Relaxed structures: Cd(0001) on Sr-ended SrHfO3(101) (orthorhombic perovskite structure)

The metal film is strained to fit the substrate, and the learned potential PET-MAD placed it. DFT then relaxed the substrate's upper half and the film's two nearest planes, with the rest of the film rigid.

The substrate's slab alone (24 Hf, 72 O and 24 Sr atoms), relaxed in r2SCAN+rVV10:
120
Lattice="0 8.1393 0 -16.3127 0 0 0 0 33.0285" pbc="T T F"
O -14.279 2.038 5.5
O -6.122 2.038 5.5
O -10.022 6.107 5.634
O -1.865 6.107 5.634
O -12.189 4.129 5.71
O -4.033 4.129 5.71
O -12.189 8.087 5.711
O -4.033 8.087 5.711
Hf -14.206 0.064 5.914
Hf -6.05 0.064 5.914
Hf -14.206 4.012 5.914
Hf -6.05 4.012 5.914
Hf -10.172 4.103 5.939
Hf -2.015 4.103 5.939
Hf -10.172 8.111 5.939
Hf -2.015 8.111 5.939
O -16.268 0.047 6.132
O -8.111 0.047 6.132
O -10.167 2.037 6.119
O -2.011 2.037 6.119
O -16.268 4.029 6.132
O -8.111 4.029 6.132
O -14.287 6.108 6.062
O -6.13 6.108 6.062
Sr -12.261 6.106 7.646
Sr -4.105 6.106 7.646
Sr -16.299 6.106 7.68
Sr -8.143 6.106 7.68
O -14 0.319 7.849
O -5.844 0.319 7.849
Sr -16.205 2.038 7.774
Sr -8.049 2.038 7.774
O -13.999 3.756 7.849
O -5.843 3.756 7.849
Sr -12.064 2.037 7.86
Sr -3.907 2.037 7.86
O -10.411 4.36 7.866
O -2.255 4.36 7.866
O -10.41 7.851 7.866
O -2.254 7.851 7.866
O -9.921 2.035 9.518
O -1.764 2.035 9.518
O -13.878 6.105 9.631
O -5.722 6.105 9.631
O -16.262 4.385 9.659
O -8.105 4.385 9.659
O -16.262 7.824 9.66
O -8.106 7.824 9.66
Hf -14.231 0.005 9.916
Hf -10.134 0.008 9.923
Hf -6.075 0.005 9.916
Hf -1.977 0.008 9.923
Hf -14.231 4.066 9.915
Hf -10.134 4.063 9.923
Hf -6.074 4.066 9.915
Hf -1.978 4.063 9.923
O -14.573 2.035 10.115
O -6.416 2.035 10.115
O -12.185 0.301 10.154
O -4.029 0.301 10.154
O -12.185 3.768 10.154
O -4.029 3.768 10.154
O -10.372 6.104 10.237
O -2.215 6.104 10.237
Sr -12.3 6.105 11.825
Sr -8.174 6.105 11.783
Sr -4.144 6.105 11.825
Sr -0.018 6.105 11.783
O -9.904 0.316 11.934
O -1.747 0.316 11.934
O -9.904 3.755 11.934
O -1.747 3.755 11.934
O -14.447 4.372 11.94
O -6.29 4.372 11.94
O -14.447 7.838 11.94
O -6.291 7.838 11.94
Sr -12.066 2.035 11.977
Sr -3.909 2.035 11.977
Sr -16.172 2.035 12.051
Sr -8.016 2.035 12.051
O -13.914 2.035 13.694
O -5.757 2.035 13.694
O -9.741 6.105 13.735
O -1.584 6.105 13.735
O -12.177 4.447 13.787
O -4.02 4.447 13.787
O -12.176 7.763 13.787
O -4.02 7.763 13.787
Hf -10.142 0.013 14.013
Hf -1.986 0.013 14.013
Hf -14.213 4.091 14.027
Hf -10.142 4.058 14.013
Hf -6.056 4.091 14.027
Hf -1.986 4.058 14.013
Hf -14.213 8.119 14.027
Hf -6.056 8.119 14.027
O -16.25 0.373 14.178
O -8.094 0.373 14.178
O -10.564 2.035 14.175
O -2.408 2.035 14.175
O -16.25 3.698 14.178
O -8.094 3.698 14.178
O -14.524 6.105 14.372
O -6.368 6.105 14.372
Sr -12.159 6.105 15.809
Sr -8.392 6.105 15.838
Sr -4.003 6.105 15.809
Sr -0.236 6.105 15.838
Sr -12.252 2.036 15.936
Sr -4.096 2.036 15.936
O -14.031 0.348 16.026
O -5.875 0.348 16.026
Sr -15.943 2.035 15.951
Sr -7.787 2.035 15.951
O -14.032 3.724 16.026
O -5.875 3.724 16.026
O -10.268 4.402 16.007
O -2.112 4.402 16.007
O -10.268 7.808 16.007
O -2.112 7.808 16.007

The strained film alone (68 Cd atoms), relaxed in r2SCAN+rVV10:
68
Lattice="0 8.1393 0 -16.3127 0 0 0 0 33.0285" pbc="T T F"
Cd -2.731 0.088 18.528
Cd -5.61 0.566 18.528
Cd -8.489 1.045 18.528
Cd -11.367 1.524 18.528
Cd -14.246 2.003 18.528
Cd -0.812 2.481 18.528
Cd -3.691 2.96 18.527
Cd -6.57 3.439 18.528
Cd -9.448 3.918 18.528
Cd -12.327 4.397 18.527
Cd -15.206 4.875 18.528
Cd -1.772 5.354 18.527
Cd -4.65 5.833 18.528
Cd -7.529 6.312 18.528
Cd -10.408 6.791 18.527
Cd -13.286 7.269 18.527
Cd -16.165 7.748 18.528
Cd -14.581 0.186 21.246
Cd -1.147 0.665 21.246
Cd -4.026 1.144 21.246
Cd -6.904 1.622 21.246
Cd -9.783 2.101 21.246
Cd -12.662 2.58 21.246
Cd -15.541 3.059 21.246
Cd -2.107 3.538 21.246
Cd -4.985 4.016 21.246
Cd -7.864 4.495 21.246
Cd -10.743 4.974 21.246
Cd -13.622 5.453 21.246
Cd -0.188 5.931 21.246
Cd -3.066 6.41 21.246
Cd -5.945 6.889 21.246
Cd -8.824 7.368 21.246
Cd -11.702 7.847 21.246
Cd -2.735 0.076 23.872
Cd -5.614 0.555 23.872
Cd -8.492 1.034 23.872
Cd -11.371 1.512 23.872
Cd -14.25 1.991 23.872
Cd -0.816 2.47 23.872
Cd -3.695 2.949 23.872
Cd -6.573 3.428 23.872
Cd -9.452 3.906 23.872
Cd -12.331 4.385 23.872
Cd -15.209 4.864 23.872
Cd -1.775 5.343 23.872
Cd -4.654 5.821 23.872
Cd -7.533 6.3 23.872
Cd -10.412 6.779 23.872
Cd -13.29 7.258 23.872
Cd -16.169 7.737 23.872
Cd -14.57 0.236 26.658
Cd -1.136 0.714 26.658
Cd -4.014 1.193 26.658
Cd -6.893 1.672 26.658
Cd -9.772 2.151 26.658
Cd -12.651 2.63 26.658
Cd -15.529 3.108 26.658
Cd -2.095 3.587 26.658
Cd -4.974 4.066 26.658
Cd -7.853 4.545 26.658
Cd -10.731 5.023 26.658
Cd -13.61 5.502 26.658
Cd -0.176 5.981 26.658
Cd -3.055 6.46 26.658
Cd -5.934 6.939 26.658
Cd -8.812 7.417 26.658
Cd -11.691 7.896 26.658
